Relaxed structures from a DFT study of Ga on As's site at the Ga core of the 90° Shockley partial in GaAs (F-43m)

They can include metastable forms and reference structures, such as a clean host or a free molecule. Learned potentials proposed many of the starting structures, and made any amorphous part.

The defect in the dipole's cell (As287Ga289, charge -1, net moment 1 μB), relaxed in r2SCAN:
576
Lattice="19.6274 -19.6999 0.0151 21.968 19.6999 -0.0305 0 0 16.0337" pbc="T T T"
As 20.427 -16.825 0.011
Ga 22.717 -15.99 0.014
As 15.68 -13.531 0.01
As 22.62 -13.534 0.009
Ga 18.002 -12.708 0.012
As 10.988 -10.265 0.027
As 17.97 -10.249 0.008
Ga 20.289 -9.432 0.006
As 20.325 -6.974 0.006
As 27.2 -6.992 -0.001
Ga 22.642 -6.152 0.002
Ga 29.503 -6.204 0.018
Ga 15.705 -6.139 0.001
As 15.847 -3.684 -0.001
As 22.766 -3.692 0
As 29.56 -3.746 0.011
Ga 3.789 -2.867 0.012
Ga 18.198 -2.869 0.004
Ga 25.084 -2.863 -0.007
As 18.54 -0.424 0.001
Ga 1.099 0.415 0.025
As 35.445 2.825 0.004
As 21.144 2.871 -0.004
Ga 16.638 3.745 -0.002
Ga 23.472 3.709 -0.007
Ga 37.756 3.712 -0.011
As 30.603 6.106 0.03
As 16.709 6.182 0.005
As 23.583 6.163 -0.003
Ga 19.001 6.988 -0.003
Ga 25.912 6.981 0
Ga 32.944 6.955 0.005
As 12.131 9.407 -0.014
As 19.02 9.435 0.002
As 25.949 9.44 -0.004
Ga 14.427 10.2 0.025
Ga 21.317 10.262 -0.007
Ga 28.277 10.269 0.003
As 21.277 12.717 -0.01
As 28.252 12.731 -0.016
Ga 16.684 13.46 -0.009
Ga 23.582 13.542 -0.015
As 23.453 15.997 -0.016
Ga 18.842 16.797 -0.018
As 3.436 -0.413 0.075
Ga 7.908 0.398 0.051
Ga 30.587 3.623 0.085
As 14.401 12.64 0.068
Ga 31.868 -3.017 0.214
Ga 13.889 0.609 0.261
As 32.425 -0.628 0.723
Ga 11.639 0.594 1.29
As 34.718 -0.619 1.742
As 12.238 -3.569 1.842
Ga 12.182 -6.049 1.938
As 28.791 -0.475 1.948
Ga 24.329 0.428 1.932
As 10.969 2.921 1.89
Ga 8.703 7.004 1.944
As 16.981 -16.817 2.012
Ga 19.287 -15.985 2.016
As 19.171 -13.533 2.012
As 26.044 -13.509 1.989
Ga 14.474 -12.742 2.017
Ga 21.476 -12.713 2.011
As 14.47 -10.261 2.009
As 21.44 -10.258 2.007
As 28.304 -10.263 1.988
Ga 30.613 -9.514 2
Ga 9.822 -9.382 2.025
Ga 16.803 -9.432 2.015
Ga 23.742 -9.434 2.006
As 30.603 -7.085 2.007
As 16.844 -6.965 2.019
As 23.77 -6.982 2.004
As 9.829 -6.89 2.006
Ga 19.179 -6.151 2.012
Ga 26.074 -6.176 2
As 5.025 -3.668 2.018
As 19.314 -3.692 2.019
As 26.168 -3.718 1.997
Ga 35.099 -3.038 2.007
Ga 21.648 -2.858 2.003
Ga 28.47 -2.932 2.012
Ga 7.357 -2.8 2.037
Ga 14.682 -2.815 1.975
As 21.977 -0.409 1.984
Ga 17.499 0.407 2.03
Ga 39.268 0.43 1.973
As 4.237 2.87 1.998
As 17.715 2.866 2.003
As 24.639 2.875 1.987
Ga 34.157 3.573 2.011
Ga 6.493 3.749 1.961
Ga 20.017 3.697 2.003
Ga 27.01 3.675 1.997
Ga 13.21 3.811 1.967
As 27.09 6.143 1.999
As 34.105 6.07 1.998
As 13.268 6.231 2
As 20.127 6.152 2.002
Ga 15.571 6.978 2.009
Ga 22.435 6.988 2.002
Ga 29.439 6.952 2.039
As 15.578 9.415 2.025
As 22.472 9.445 2
As 29.465 9.437 2.011
Ga 17.867 10.236 2.008
Ga 24.789 10.274 1.999
As 17.828 12.684 2.007
As 24.763 12.734 1.993
Ga 20.114 13.52 1.996
Ga 27.086 13.571 1.992
As 19.995 15.974 1.987
Ga 22.275 16.813 1.985
As 21.95 19.271 1.988
Ga 32.887 -6.307 2.114
As 15.21 -0.403 2.058
Ga 4.647 0.417 2.061
As 31.709 2.772 2.138
As 32.849 -3.875 2.238
As 7.031 -0.345 2.197
Ga 31.034 0.398 2.453
As 11.752 -0.365 3.631
Ga 11.199 -2.759 3.911
As 38.069 -0.433 3.914
Ga 27.648 0.408 3.903
Ga 35.69 0.411 3.88
Ga 9.859 3.789 3.921
As 9.844 6.224 3.941
As 20.44 -16.826 4.018
Ga 22.734 -15.999 4.021
As 15.678 -13.544 4.014
As 22.618 -13.546 4.014
Ga 18.001 -12.718 4.014
Ga 24.909 -12.725 4.008
As 10.983 -10.258 4.024
As 17.975 -10.26 4.012
As 24.864 -10.277 4.008
Ga 27.159 -9.482 3.997
Ga 13.307 -9.384 4.004
Ga 20.292 -9.44 4.011
As 20.331 -6.983 4.009
As 27.157 -7.047 4.004
As 13.325 -6.897 3.982
Ga 29.465 -6.337 4.011
Ga 22.643 -6.154 4.006
Ga 15.682 -6.109 4.019
Ga 8.682 -6.002 4.025
As 29.458 -3.921 4
As 36.227 -3.772 4.031
As 22.768 -3.699 4.002
As 15.779 -3.642 4.028
As 8.703 -3.495 4.031
Ga 3.793 -2.881 4.018
Ga 25.078 -2.875 3.998
Ga 18.161 -2.85 4.016
As 3.443 -0.425 4.018
As 25.351 -0.421 3.973
Ga 1.126 0.418 3.995
Ga 14.051 0.388 4.045
Ga 20.873 0.42 4.022
As 28.15 2.831 4.024
As 14.284 2.864 3.956
As 21.155 2.872 4.002
As 35.417 2.852 3.996
As 7.573 2.988 3.99
Ga 16.578 3.678 4.001
Ga 23.486 3.705 3.995
Ga 37.754 3.699 3.978
As 16.679 6.134 4.011
As 23.597 6.166 4
Ga 32.943 6.95 4.007
Ga 12.133 7.009 4.002
Ga 18.978 6.958 4.005
Ga 25.927 6.992 4.001
As 12.125 9.438 4.009
As 19.01 9.411 4.006
As 25.972 9.461 4
Ga 14.434 10.188 4.037
Ga 21.308 10.249 4.004
Ga 28.305 10.307 4.009
As 21.271 12.705 4
As 28.308 12.791 3.998
Ga 16.684 13.477 4.018
Ga 23.575 13.531 3.996
As 23.456 15.986 3.987
Ga 18.841 16.815 3.98
As 18.525 -0.406 4.074
Ga 30.571 3.616 4.132
As 30.598 6.101 4.072
As 14.418 12.618 4.078
Ga 31.667 -3.046 4.242
Ga 8.07 0.595 4.29
As 31.154 -0.641 4.769
Ga 10.309 0.585 5.339
As 28.852 -0.623 5.762
As 34.773 -0.483 5.927
Ga 39.246 0.418 5.927
As 10.938 2.915 5.906
As 16.958 -16.826 6.016
Ga 19.272 -15.997 6.019
As 19.161 -13.542 6.021
As 26.043 -13.509 6.025
Ga 14.511 -12.7 6.017
Ga 21.469 -12.723 6.018
As 21.431 -10.267 6.017
As 28.306 -10.264 6.001
As 14.488 -10.235 6.004
Ga 30.607 -9.489 6.029
Ga 9.823 -9.388 6.031
Ga 16.819 -9.423 6.013
Ga 23.733 -9.445 6.01
As 30.6 -7.058 6.038
As 16.859 -6.965 6.007
As 23.756 -6.995 6.013
As 9.829 -6.897 6.032
Ga 19.19 -6.151 6.011
Ga 26.06 -6.205 6.01
Ga 12.179 -6.052 6.01
As 26.128 -3.758 6.011
As 4.998 -3.701 6.024
As 19.326 -3.696 6.003
As 12.227 -3.565 6.011
Ga 28.425 -3.027 5.985
Ga 21.658 -2.864 6.006
Ga 35.072 -2.947 6.018
Ga 7.313 -2.821 6.038
As 21.992 -0.417 6.015
Ga 24.308 0.44 5.996
As 4.233 2.874 6.015
As 17.695 2.862 6.011
As 24.622 2.884 6.007
Ga 6.5 3.749 6.02
Ga 13.229 3.705 5.97
Ga 20.011 3.685 6.003
Ga 26.977 3.703 6.001
Ga 34.237 3.687 6.035
As 20.122 6.145 6.008
As 34.159 6.146 6.005
As 13.254 6.156 5.99
As 27.079 6.163 6.013
Ga 8.708 6.995 5.962
Ga 15.551 6.952 6.017
Ga 22.433 6.976 6.004
Ga 29.423 6.979 6.049
As 15.571 9.396 6.037
As 22.469 9.434 6.006
As 29.459 9.455 6.024
Ga 17.865 10.216 6.011
Ga 24.786 10.259 6.006
As 17.835 12.663 6.009
As 24.753 12.717 6
Ga 20.114 13.525 6.001
Ga 27.074 13.545 6.005
As 19.996 15.984 5.987
Ga 22.279 16.822 5.985
As 21.968 19.283 5.963
Ga 32.895 -6.295 6.092
Ga 14.641 -2.787 6.059
As 6.749 -0.409 6.099
Ga 4.468 0.408 6.059
Ga 17.323 0.415 6.071
As 32.862 -3.861 6.172
As 14.932 -0.334 6.197
As 31.908 2.824 6.151
Ga 32.548 0.443 6.459
As 10.203 -0.396 7.654
Ga 10.83 -2.788 7.948
As 25.508 -0.421 7.938
Ga 27.899 0.419 7.897
Ga 35.927 0.39 7.882
Ga 9.873 3.766 7.926
As 20.427 -16.826 8.026
Ga 22.719 -15.993 8.025
As 15.68 -13.531 8.026
As 22.621 -13.536 8.022
Ga 18.002 -12.708 8.027
Ga 24.906 -12.682 8.016
As 10.99 -10.268 8.028
As 17.97 -10.249 8.024
As 24.878 -10.237 8.016
Ga 13.317 -9.412 8.012
Ga 20.289 -9.432 8.021
Ga 27.182 -9.441 8.005
As 20.325 -6.973 8.022
As 27.2 -6.992 8.016
As 13.36 -6.941 7.992
Ga 22.642 -6.152 8.018
Ga 29.503 -6.204 8.035
Ga 15.707 -6.139 8.013
As 36.221 -3.798 8.004
As 15.85 -3.684 8.005
As 22.766 -3.692 8.016
As 29.56 -3.746 8.029
Ga 3.788 -2.869 8.032
Ga 18.2 -2.869 8.011
Ga 25.084 -2.863 8.009
As 18.541 -0.424 8.014
As 38.221 -0.438 7.965
Ga 1.098 0.414 8.037
Ga 20.857 0.422 7.998
As 35.445 2.825 8.019
As 7.629 2.875 8.002
As 21.144 2.871 8.011
As 28.185 2.857 7.982
As 14.361 2.996 8.007
Ga 16.64 3.747 8.016
Ga 23.472 3.709 8.009
Ga 37.756 3.712 8.004
As 30.603 6.106 8.047
As 9.839 6.202 7.961
As 16.71 6.183 8.021
As 23.583 6.163 8.014
Ga 12.137 6.974 7.992
Ga 19.002 6.989 8.014
Ga 25.912 6.98 8.019
Ga 32.945 6.953 8.009
As 12.131 9.406 8.003
As 19.021 9.435 8.018
As 25.949 9.439 8.017
Ga 14.426 10.2 8.042
Ga 21.318 10.262 8.01
Ga 28.278 10.267 8.033
As 21.277 12.717 8.007
As 28.252 12.729 8.02
Ga 16.684 13.46 8.007
Ga 23.582 13.54 8.007
As 23.452 15.995 7.991
Ga 18.842 16.797 7.995
Ga 8.613 -6.123 8.06
As 8.505 -3.663 8.088
As 3.435 -0.415 8.095
Ga 7.91 0.388 8.08
Ga 30.586 3.623 8.101
As 14.401 12.64 8.084
Ga 31.869 -3.018 8.232
Ga 13.887 0.612 8.288
As 32.426 -0.628 8.74
Ga 11.649 0.602 9.341
As 34.719 -0.617 9.759
As 12.278 -3.555 9.888
Ga 24.327 0.427 9.948
As 10.971 2.93 9.91
As 16.979 -16.816 10.028
Ga 19.284 -15.984 10.032
As 19.169 -13.531 10.028
As 26.044 -13.508 10.005
Ga 14.472 -12.74 10.032
Ga 21.474 -12.71 10.024
As 14.467 -10.26 10.025
As 21.438 -10.256 10.022
As 28.304 -10.261 10.005
Ga 30.613 -9.513 10.017
Ga 9.832 -9.397 10.033
Ga 16.801 -9.43 10.03
Ga 23.741 -9.433 10.023
As 30.603 -7.085 10.024
As 16.842 -6.963 10.035
As 23.769 -6.981 10.021
As 9.84 -6.932 10.043
Ga 19.177 -6.151 10.027
Ga 26.073 -6.175 10.017
Ga 12.172 -6.039 9.957
As 4.982 -3.674 10.043
As 19.31 -3.691 10.032
As 26.167 -3.718 10.014
Ga 35.101 -3.037 10.024
Ga 21.644 -2.858 10.017
Ga 28.469 -2.932 10.029
Ga 14.693 -2.815 9.984
As 28.79 -0.475 9.965
As 21.974 -0.41 10
Ga 17.504 0.408 10.044
Ga 39.267 0.431 9.988
As 4.227 2.888 10.018
As 17.719 2.867 10.02
As 24.637 2.873 10.003
Ga 34.156 3.576 10.024
Ga 6.491 3.75 9.98
Ga 20.019 3.697 10.019
Ga 27.008 3.672 10.013
Ga 13.214 3.815 9.986
As 27.088 6.139 10.017
As 34.102 6.072 10.01
As 13.27 6.235 10.017
As 20.127 6.152 10.019
Ga 8.702 7.006 9.962
Ga 15.573 6.981 10.026
Ga 22.433 6.986 10.019
As 15.579 9.417 10.041
As 22.469 9.443 10.017
As 29.467 9.431 10.034
Ga 17.868 10.238 10.024
Ga 24.784 10.271 10.02
As 17.828 12.685 10.023
As 24.76 12.731 10.014
Ga 20.113 13.521 10.013
Ga 27.086 13.561 10.04
As 19.993 15.975 9.999
Ga 22.272 16.815 9.997
As 21.949 19.273 10.002
Ga 32.888 -6.306 10.131
Ga 7.276 -2.767 10.146
As 15.222 -0.4 10.074
Ga 4.624 0.442 10.085
Ga 29.437 6.951 10.057
As 6.99 -0.313 10.219
As 31.708 2.773 10.154
As 32.851 -3.875 10.255
Ga 31.033 0.399 10.469
As 11.806 -0.359 11.654
Ga 11.126 -2.731 11.915
As 38.071 -0.431 11.931
Ga 27.646 0.408 11.92
Ga 35.691 0.415 11.897
Ga 9.86 3.796 11.94
As 20.432 -16.822 12.035
Ga 22.72 -15.981 12.037
As 15.676 -13.542 12.031
As 22.613 -13.533 12.03
Ga 17.999 -12.716 12.031
Ga 24.909 -12.723 12.024
As 10.984 -10.267 12.042
As 17.971 -10.258 12.029
As 24.864 -10.275 12.024
Ga 27.159 -9.48 12.014
Ga 13.303 -9.38 12.021
Ga 20.289 -9.438 12.027
As 20.328 -6.981 12.026
As 27.157 -7.046 12.021
As 13.323 -6.895 11.999
Ga 29.466 -6.336 12.027
Ga 22.64 -6.154 12.023
Ga 15.676 -6.105 12.036
Ga 8.696 -5.924 12.032
As 29.459 -3.92 12.017
As 36.23 -3.77 12.048
As 22.762 -3.698 12.019
As 15.784 -3.64 12.045
Ga 3.76 -2.881 12.045
Ga 18.159 -2.851 12.033
Ga 25.075 -2.875 12.014
As 3.428 -0.418 12.038
As 25.348 -0.422 11.99
Ga 1.119 0.421 12.013
Ga 20.871 0.418 12.039
As 28.149 2.83 12.041
As 14.298 2.88 11.973
As 21.154 2.869 12.019
As 35.415 2.856 12.013
As 7.574 2.999 12.008
Ga 16.587 3.688 12.018
Ga 23.482 3.7 12.012
Ga 37.753 3.701 11.995
As 16.684 6.142 12.028
As 9.845 6.23 11.958
As 23.591 6.159 12.017
Ga 32.944 6.948 12.025
Ga 12.135 7.012 12.019
Ga 18.981 6.962 12.022
Ga 25.92 6.984 12.018
As 12.127 9.441 12.025
As 19.01 9.413 12.023
As 25.963 9.446 12.017
Ga 21.306 10.25 12.022
Ga 28.29 10.305 12.027
As 21.268 12.705 12.017
As 28.33 12.769 12.017
Ga 16.685 13.479 12.035
Ga 23.571 13.531 12.014
As 23.433 15.985 12.004
Ga 18.844 16.816 11.997
Ga 8.785 -3.472 12.067
As 18.527 -0.408 12.091
Ga 14.072 0.411 12.062
Ga 30.57 3.617 12.149
As 30.598 6.1 12.09
Ga 14.436 10.19 12.054
As 14.419 12.62 12.095
Ga 31.667 -3.045 12.259
Ga 8.054 0.601 12.311
As 31.154 -0.64 12.786
Ga 10.314 0.578 13.317
As 28.852 -0.622 13.779
Ga 7.255 -2.77 13.914
As 34.774 -0.481 13.945
Ga 39.246 0.419 13.947
As 10.939 2.91 13.919
As 16.956 -16.825 14.034
Ga 19.269 -15.995 14.038
As 19.159 -13.54 14.039
As 26.042 -13.503 14.042
Ga 14.509 -12.698 14.036
Ga 21.467 -12.719 14.038
As 21.43 -10.264 14.035
As 28.307 -10.262 14.018
As 14.485 -10.233 14.022
Ga 30.608 -9.488 14.046
Ga 16.815 -9.42 14.032
Ga 23.732 -9.444 14.027
As 16.855 -6.962 14.025
As 23.755 -6.994 14.029
As 9.833 -6.929 14.027
Ga 19.187 -6.151 14.03
Ga 26.059 -6.204 14.027
Ga 12.166 -6.041 14.024
As 26.127 -3.757 14.027
As 4.968 -3.693 14.04
As 19.321 -3.696 14.025
As 12.256 -3.554 13.995
Ga 28.425 -3.027 14.002
Ga 21.653 -2.864 14.026
Ga 35.074 -2.945 14.035
As 21.99 -0.417 14.034
Ga 24.306 0.438 14.014
As 4.221 2.9 14.029
As 17.698 2.863 14.028
As 24.62 2.883 14.025
Ga 13.227 3.706 13.984
Ga 20.012 3.685 14.021
Ga 26.976 3.701 14.018
Ga 6.497 3.754 14.035
As 20.122 6.145 14.026
As 13.255 6.158 14.007
As 27.077 6.159 14.029
As 34.156 6.151 14.028
Ga 8.708 6.998 13.979
Ga 15.552 6.954 14.033
Ga 22.432 6.975 14.021
As 22.467 9.433 14.023
As 29.461 9.45 14.035
Ga 17.865 10.217 14.028
Ga 24.782 10.259 14.019
As 17.835 12.664 14.027
As 24.753 12.717 14.015
Ga 20.113 13.526 14.019
Ga 27.075 13.549 13.993
As 19.994 15.985 14.007
Ga 22.275 16.824 14.009
As 21.966 19.286 13.984
Ga 9.83 -9.396 14.056
As 30.601 -7.057 14.055
Ga 32.896 -6.294 14.109
Ga 14.644 -2.791 14.082
As 6.709 -0.368 14.122
Ga 4.448 0.445 14.072
Ga 17.327 0.415 14.089
Ga 34.235 3.691 14.055
Ga 29.421 6.979 14.066
As 15.572 9.397 14.055
As 32.863 -3.86 14.189
As 14.944 -0.335 14.211
As 31.908 2.825 14.169
Ga 32.549 0.443 14.476
As 10.194 -0.396 15.638
Ga 10.816 -2.792 15.892
Ga 27.899 0.419 15.915
Ga 35.927 0.39 15.901
Ga 9.875 3.766 15.936
Ga 24.906 -12.681 16.034
As 24.878 -10.237 16.033
Ga 13.316 -9.412 16.032
Ga 27.182 -9.441 16.022
As 13.358 -6.941 16.003
Ga 8.61 -6.113 16.02
As 36.221 -3.797 16.022
As 8.491 -3.656 15.991
As 25.508 -0.421 15.955
As 38.221 -0.438 15.984
Ga 20.856 0.421 16.018
As 7.63 2.882 16.016
As 28.186 2.857 15.999
As 14.357 2.995 16.022
As 9.84 6.202 15.977
Ga 12.137 6.975 16.008
